Relaxed structures: Pm-3m TbZn(110) on C2221 Y3TaO7(010)

6 cells of TbZn(110) on 2 of Y3TaO7(010), with [001] along [101]; the film is strained by +4.9% and −1.1% in the plane and −0.9% along its normal. The learned potential PET-MAD placed the film on the substrate, for up to three pairs of terminations. DFT then relaxed up to 6 Å on each side of the interface, with the rest of the substrate held and the rest of the film rigid, and the same atoms of each slab alone.

The interface (112 O, 16 Ta, 30 Tb, 48 Y and 30 Zn atoms), relaxed in r2SCAN+rVV10:
236
Lattice="7.4245 7.4513 0 -7.4245 7.4513 0 0 0 48" pbc="T T F"
O -5.568 7.445 6.887
O 1.857 7.445 6.887
Y -5.608 5.825 8.169
Y 1.816 5.825 8.169
Y -5.526 9.065 8.166
Y 1.898 9.065 8.166
O 1.857 3.72 8.914
O 1.857 11.171 8.914
O -0.113 1.581 9.174
O -3.597 5.861 9.179
O -0.17 5.867 9.222
O 3.827 5.861 9.179
O -3.54 9.025 9.214
O -0.113 9.033 9.174
O 3.884 9.025 9.214
O -0.17 13.319 9.222
O -5.568 7.448 9.79
O 1.857 7.448 9.79
Y 0.109 3.518 10.436
Y -3.824 3.925 10.441
Y 3.6 3.925 10.441
Ta -0.052 7.423 10.353
Ta 7.372 7.423 10.353
Ta -3.655 7.476 10.353
Ta 3.769 7.476 10.353
Y 0.109 10.969 10.436
O -1.855 7.449 11.122
O 5.569 7.449 11.122
O -1.856 3.727 11.531
O -1.856 11.178 11.531
O 0.178 1.525 11.727
O -3.893 5.932 11.732
O 3.531 5.932 11.732
O 0.178 8.976 11.727
O 1.853 3.727 11.794
O 0.297 6.171 11.823
O -4.004 8.746 11.814
O 3.42 8.746 11.814
O 1.853 11.178 11.794
O 0.297 13.622 11.823
Y -1.806 5.725 12.828
Y 5.618 5.725 12.828
Y -1.903 9.178 12.829
Y 5.521 9.178 12.829
Y 1.804 1.944 13.195
Y 1.91 5.505 13.199
Y 1.804 9.396 13.195
Y 1.91 12.957 13.199
O -1.856 7.451 14.196
O 5.568 7.451 14.196
O -0.308 2.353 14.313
O -3.405 5.098 14.313
O 4.02 5.098 14.313
O -5.568 7.451 14.297
O 1.856 7.451 14.297
O -0.308 9.805 14.313
O -0.188 5.249 14.36
O -3.524 9.653 14.36
O 3.9 9.653 14.36
O -0.188 12.701 14.36
O 1.856 3.726 14.944
O 1.856 11.177 14.944
Ta -3.712 3.733 15.648
Ta 0 3.718 15.648
Ta 3.712 3.733 15.648
Y 0 7.256 15.648
Y -3.712 7.646 15.648
Y 3.712 7.646 15.648
Ta 0 11.169 15.648
Y 0 14.708 15.648
O -1.856 3.726 16.353
O -1.856 11.177 16.353
O 0.188 5.249 16.936
O -3.9 9.653 16.936
O 3.524 9.653 16.936
O 0.188 12.701 16.936
O 0.308 2.353 16.983
O -4.02 5.098 16.983
O 3.405 5.098 16.983
O -1.856 7.451 17
O 5.568 7.451 17
O 0.308 9.805 16.983
O -5.568 7.451 17.101
O 1.856 7.451 17.101
Y -1.802 1.991 18.081
Y -1.91 5.46 18.081
Y -1.802 9.442 18.081
Y -1.91 12.912 18.081
Y -5.622 5.716 18.449
Y 1.802 5.716 18.449
Y -5.515 9.186 18.449
Y 1.91 9.186 18.449
O -1.856 3.726 19.429
O -1.856 11.177 19.429
O 1.856 3.726 19.531
O -0.308 6.079 19.547
O -3.405 8.824 19.547
O 4.02 8.824 19.547
O 1.856 11.177 19.531
O -0.308 13.53 19.547
O -0.188 1.524 19.594
O -3.524 5.928 19.594
O 3.9 5.928 19.594
O -0.188 8.975 19.594
O -5.568 7.451 20.177
O 1.856 7.451 20.177
Y 0 3.531 20.882
Y -3.712 3.921 20.882
Y 3.712 3.921 20.882
Ta 0 7.444 20.882
Ta -3.712 7.459 20.882
Ta 3.712 7.459 20.882
Y 0 10.982 20.882
Ta 0 14.895 20.882
O -1.856 7.451 21.586
O 5.568 7.451 21.586
O 0.188 1.524 22.17
O -1.856 3.726 22.233
O -3.9 5.928 22.17
O 3.524 5.928 22.17
O 0.308 6.079 22.217
O -4.02 8.824 22.217
O 3.405 8.824 22.217
O 0.188 8.975 22.17
O -1.856 11.177 22.233
O 0.308 13.53 22.217
O 1.856 3.726 22.334
O 1.856 11.177 22.334
Y -1.804 5.679 23.244
Y 5.598 5.687 23.289
Y 5.506 9.225 23.294
Y -1.905 9.236 23.364
Y 1.822 2.005 23.704
Y 1.924 5.423 23.704
Y 1.78 9.461 23.723
Y 1.92 12.916 23.694
O -3.364 4.801 24.53
O 5.531 7.446 24.638
O 4.015 5.008 24.712
O -1.952 7.396 24.66
O -0.179 12.698 24.732
O -0.284 2.311 24.766
O -0.214 5.158 24.761
O 3.863 9.59 24.793
O -3.515 9.701 24.84
O 1.798 7.417 24.921
O -0.317 9.787 24.932
O -5.534 7.483 24.951
O 1.84 11.219 25.407
O 1.85 3.729 25.503
Y -0.176 7.09 25.947
Y 7.286 7.466 25.988
Y 3.771 7.637 26.022
Ta -3.708 3.738 26.058
Ta 0.016 3.656 26.214
Ta 3.691 3.779 26.245
Y -3.615 7.804 26.152
Ta 0.011 11.342 26.164
O -1.895 3.598 26.791
O -1.829 11.198 26.855
O -3.869 5.403 27.076
O 0.206 2.122 27.345
O -0.024 5.275 27.341
O 3.557 5.404 27.281
O 3.361 9.571 27.327
O 0.019 13.007 27.257
O 5.503 7.596 27.4
O -3.781 9.677 27.441
O -1.761 7.577 27.454
O 0.443 10.206 27.722
Y -2.068 5.497 28.373
Y 5.503 5.627 28.358
Y -1.72 1.981 28.537
Y -1.596 9.496 28.564
Tb 2.208 10.313 29.114
O -3.011 3.616 29.342
O -2.281 11.324 29.806
Zn -2.885 7.15 31.022
Zn 0.445 3.238 31.088
Tb -6.102 7.565 31.102
Tb -3.836 10.357 31.116
Tb 0.277 6.406 31.204
Zn 5.815 7.925 31.161
Zn 0.222 9.317 31.244
Tb -2.521 3.921 31.427
Zn 1.871 12.127 31.413
Tb -1.025 12.255 31.459
Zn 2.748 8.613 31.676
Zn 1.321 7.656 33.632
Tb -1.737 8.37 33.578
Zn -4.829 8.906 33.634
Zn 0.201 13.854 33.635
Tb -0.46 1.975 33.695
Tb 1.892 4.52 33.703
Zn -1.085 5.297 33.674
Tb -4.218 5.912 33.739
Tb 4.422 7 33.677
Zn -2.552 11.388 33.717
Zn 3.826 9.988 33.757
Tb 0.877 10.685 33.771
Zn 0.748 3.276 36.161
Tb -2.346 3.897 36.161
Zn 3.223 5.759 36.161
Tb 0.129 6.38 36.161
Zn -2.964 7.001 36.161
Tb -6.058 7.622 36.161
Zn 5.698 8.243 36.161
Tb 2.604 8.864 36.161
Zn -0.489 9.485 36.161
Tb -3.583 10.106 36.161
Zn 1.985 11.969 36.161
Tb -1.108 12.59 36.161
Tb -0.485 2.035 38.64
Tb 1.989 4.519 38.64
Tb -4.198 5.761 38.64
Tb 4.464 7.003 38.64
Tb -1.723 8.244 38.64
Tb 0.752 10.728 38.64
Zn -1.105 5.139 38.662
Zn 1.37 7.623 38.662
Zn -4.817 8.865 38.662
Zn 3.845 10.106 38.662
Zn -2.342 11.348 38.662
Zn 0.133 13.832 38.662
Zn 0.753 3.267 41.113
Tb -2.343 3.888 41.075
Zn 3.228 5.751 41.113
Tb 0.132 6.372 41.075
Zn -2.959 6.993 41.113
Tb -6.055 7.614 41.075
Zn 5.703 8.235 41.113
Tb 2.607 8.856 41.075
Zn -0.484 9.477 41.113
Tb -3.58 10.097 41.075
Zn 1.991 11.961 41.113
Tb -1.106 12.581 41.075

The strained slab of Pm-3m TbZn(110) alone (30 Tb and 30 Zn atoms), relaxed in r2SCAN+rVV10:
60
Lattice="7.4245 7.4513 0 -7.4245 7.4513 0 0 0 23.04" pbc="T T F"
Zn 0.747 3.271 6.61
Zn 3.222 5.755 6.61
Zn -2.965 6.997 6.61
Zn 5.697 8.239 6.61
Zn -0.491 9.481 6.61
Zn 1.984 11.964 6.61
Tb -2.347 3.892 6.679
Tb 0.128 6.376 6.679
Tb -6.059 7.618 6.679
Tb 2.603 8.86 6.679
Tb -3.584 10.102 6.679
Tb -1.109 12.586 6.679
Zn -1.111 5.136 9.042
Zn 1.364 7.619 9.042
Zn -4.823 8.861 9.042
Zn 3.839 10.103 9.042
Zn -2.348 11.345 9.042
Zn 0.127 13.829 9.042
Tb -0.492 2.03 9.053
Tb 1.982 4.514 9.053
Tb -4.205 5.756 9.053
Tb 4.457 6.998 9.053
Tb -1.73 8.24 9.053
Tb 0.745 10.724 9.053
Zn 0.744 3.274 11.519
Tb -2.35 3.895 11.519
Zn 3.219 5.758 11.519
Tb 0.125 6.379 11.519
Zn -2.968 7 11.519
Tb -6.062 7.621 11.519
Zn 5.694 8.242 11.519
Tb 2.6 8.863 11.519
Zn -0.494 9.483 11.519
Tb -3.587 10.104 11.519
Zn 1.981 11.967 11.519
Tb -1.112 12.588 11.519
Tb -0.49 2.034 13.998
Tb 1.985 4.517 13.998
Zn -1.109 5.138 14.02
Tb -4.202 5.759 13.998
Tb 4.46 7.001 13.998
Zn 1.366 7.621 14.02
Tb -1.727 8.243 13.998
Zn -4.821 8.863 14.02
Zn 3.841 10.105 14.02
Tb 0.748 10.727 13.998
Zn -2.346 11.347 14.02
Zn 0.129 13.831 14.02
Tb -2.347 3.887 16.433
Tb 0.128 6.37 16.433
Tb -6.059 7.612 16.433
Tb 2.603 8.854 16.433
Tb -3.584 10.096 16.433
Tb -1.11 12.58 16.433
Zn 0.749 3.266 16.471
Zn 3.224 5.75 16.471
Zn -2.963 6.992 16.471
Zn 5.699 8.233 16.471
Zn -0.488 9.475 16.471
Zn 1.987 11.959 16.471
